Relaxed structures from a DFT study of these cases:
- the etch step (*Si)2(*SiF)SiF + H(g) → (*Si)(*SiF)SiHF + *Si• (H• breaking the Si-Si back bond) on Si(100)-(2×1), with one F on each dimer atom
- the etch step H(g) → H (on its neighbour Si), with the surface's Si-Si parted (the first reaction of H• near the Si-Si back bond of (*Si)2(*SiF)SiF) on Si(100)-(2×1), with one F on each dimer atom

They can include metastable forms and reference structures, such as a clean host or a free molecule. Learned potentials proposed many of the starting structures, and made any amorphous part.

A slab (F8H17Si56, net moment 1 μB), relaxed in r2SCAN+rVV10 with the first 32 atoms held:
81
Lattice="10.8715 0 0 0 10.8715 0 0 0 25" pbc="T T F"
H 0.806 0.806 6.004
H 6.24 0.804 6
H 1.912 1.912 6.004
H 7.35 1.914 6
H 3.523 3.523 6.004
H 8.958 3.522 6
H 4.63 4.63 6.004
H 10.068 4.632 6
H 0.804 6.24 6
H 6.241 6.241 6.004
H 7.348 7.348 6.004
H 1.914 7.35 6
H 3.522 8.958 6
H 8.959 8.959 6.004
H 4.632 10.068 6
H 10.066 10.066 6.004
Si 0 0 6.927
Si 5.436 0 6.927
Si 2.718 2.718 6.927
Si 8.154 2.718 6.927
Si 0 5.436 6.927
Si 5.436 5.436 6.927
Si 2.718 8.154 6.927
Si 8.154 8.154 6.927
Si 4.077 1.359 8.286
Si 9.513 1.359 8.286
Si 1.359 4.077 8.286
Si 6.795 4.077 8.286
Si 4.077 6.795 8.286
Si 9.513 6.795 8.286
Si 1.359 9.513 8.286
Si 6.795 9.513 8.286
Si 8.131 0.02 9.643
Si 5.451 2.697 9.639
Si 10.856 2.738 9.648
Si 8.188 5.411 9.648
Si 2.696 5.456 9.643
Si 0.017 8.131 9.64
Si 5.418 8.17 9.641
Si 2.732 10.863 9.641
Si 1.362 1.368 10.945
Si 4.063 4.064 10.926
Si 6.798 6.788 10.923
Si 9.506 9.504 10.925
Si 6.788 1.361 11.067
Si 9.536 4.081 11.09
Si 1.355 6.795 11.07
Si 4.079 9.523 11.051
Si 5.422 5.423 12.238
Si 10.863 10.866 12.245
Si 2.718 2.724 12.29
Si 8.149 8.146 12.259
Si 2.702 8.179 12.438
Si 8.145 2.726 12.452
Si 0.032 5.44 12.505
Si 5.428 10.868 12.46
Si 4.175 6.801 13.629
Si 9.549 1.292 13.697
Si 4.019 1.402 13.741
Si 6.73 4.148 13.714
Si 9.454 6.853 13.738
Si 6.843 9.452 13.725
Si 1.294 9.579 13.728
Si 1.461 4.032 13.796
Si 2.193 0.51 14.948
Si 0.456 2.205 14.922
Si 7.64 5.944 14.932
Si 5.923 7.647 14.932
Si 10.362 8.665 14.932
Si 8.648 10.373 14.928
Si 5.028 3.14 14.977
Si 3.075 4.426 15.513
H 3.184 5.771 16.13
F 2.577 0.095 16.445
F 5.626 2.595 16.363
F 10.813 2.57 16.393
F 8.015 5.543 16.437
F 5.504 8.031 16.429
F 10.759 8.273 16.435
F 8.259 10.769 16.429
F 2.546 3.46 16.701

A slab (F8H17Si56), relaxed in r2SCAN+rVV10 with the first 32 atoms held:
81
Lattice="10.8715 0 0 0 10.8715 0 0 0 25" pbc="T T F"
H 0.806 0.806 6.004
H 6.24 0.804 6
H 1.912 1.912 6.004
H 7.35 1.914 6
H 3.523 3.523 6.004
H 8.957 3.522 6
H 4.63 4.63 6.004
H 10.068 4.632 6
H 0.804 6.24 6
H 6.241 6.241 6.004
H 1.914 7.35 6
H 7.348 7.348 6.004
H 3.522 8.957 6
H 8.959 8.959 6.004
H 4.632 10.068 6
H 10.066 10.066 6.004
Si 0 0 6.927
Si 5.436 0 6.927
Si 2.718 2.718 6.927
Si 8.154 2.718 6.927
Si 0 5.436 6.927
Si 5.436 5.436 6.927
Si 2.718 8.154 6.927
Si 8.154 8.154 6.927
Si 4.077 1.359 8.286
Si 9.513 1.359 8.286
Si 1.359 4.077 8.286
Si 6.795 4.077 8.286
Si 4.077 6.795 8.286
Si 9.513 6.795 8.286
Si 1.359 9.513 8.286
Si 6.795 9.513 8.286
Si 8.135 0.017 9.644
Si 5.452 2.701 9.644
Si 10.862 2.733 9.635
Si 8.162 5.424 9.63
Si 2.703 5.453 9.64
Si 0.02 8.133 9.641
Si 5.416 8.174 9.648
Si 2.738 10.852 9.644
Si 1.369 1.366 10.937
Si 4.086 4.092 10.939
Si 6.802 6.804 10.936
Si 9.52 9.513 10.932
Si 9.504 4.072 11.029
Si 6.785 1.357 11.066
Si 1.366 6.791 11.064
Si 4.079 9.517 11.077
Si 0.013 10.869 12.247
Si 2.735 2.723 12.253
Si 5.463 5.429 12.251
Si 8.155 8.168 12.253
Si 8.169 2.709 12.429
Si 10.821 5.456 12.413
Si 5.424 0.017 12.475
Si 2.709 8.156 12.463
Si 1.176 3.838 13.587
Si 9.546 1.265 13.695
Si 6.785 4.131 13.701
Si 4.22 6.805 13.694
Si 9.458 6.869 13.72
Si 6.86 9.474 13.72
Si 1.3 9.57 13.728
Si 4.004 1.438 13.757
H 2.168 4.683 14.593
Si 2.196 0.5 14.934
Si 0.425 2.128 14.948
Si 5.068 3.168 14.946
Si 7.669 5.94 14.91
Si 6 7.67 14.914
Si 10.372 8.66 14.92
Si 8.655 10.355 14.915
Si 3.661 5.089 15.133
F 2.596 0.108 16.435
F 0.04 2.612 16.424
F 5.514 2.688 16.407
F 8.059 5.536 16.411
F 5.569 8.047 16.412
F 10.775 8.254 16.418
F 8.278 10.774 16.414
F 3.297 5.451 16.639
